Relaxed crystal structures

Hg3TiS2Cl6 (P-3m1), relaxed in r2SCAN+rVV10:
{"group": "P-3m1", "cell": {"a": 7.428, "c": 6.629}, "sites": [["Hg", "3e", 0.5, 0, 0], ["Ti", "1b", 0, 0, 0.5], ["S", "2d", "1/3", "2/3", 0.1654], ["Cl", "6i", 0.1504, 0.8496, 0.6998]]}

Ti3N3IBr2 (Pmmn), relaxed in r2SCAN+rVV10:
{"group": "Pmmn", "origin": 1, "cell": {"a": 3.92, "b": 10.21, "c": 8.669}, "sites": [["Ti", "2b", 0, 0.5, 0.0811], ["Ti", "4e", 0, 0.1683, 0.0869], ["N", "2a", 0, 0, 0.9671], ["N", "4e", 0, 0.3328, 0.9591], ["I", "2a", 0, 0, 0.342], ["Br", "4e", 0, 0.3375, 0.3119]]}

Ti3N3IBr2 (Pmmn), no spin, relaxed in r2SCAN+rVV10:
{"group": "Pmmn", "origin": 1, "cell": {"a": 11.739, "b": 3.412, "c": 8.62}, "sites": [["Ti", "2b", 0, 0.5, 0.0854], ["Ti", "4f", 0.1666, 0, 0.9145], ["N", "2a", 0, 0, 0.9621], ["N", "4f", 0.3331, 0, 0.9617], ["I", "2a", 0, 0, 0.3399], ["Br", "4f", 0.3334, 0, 0.3156]]}
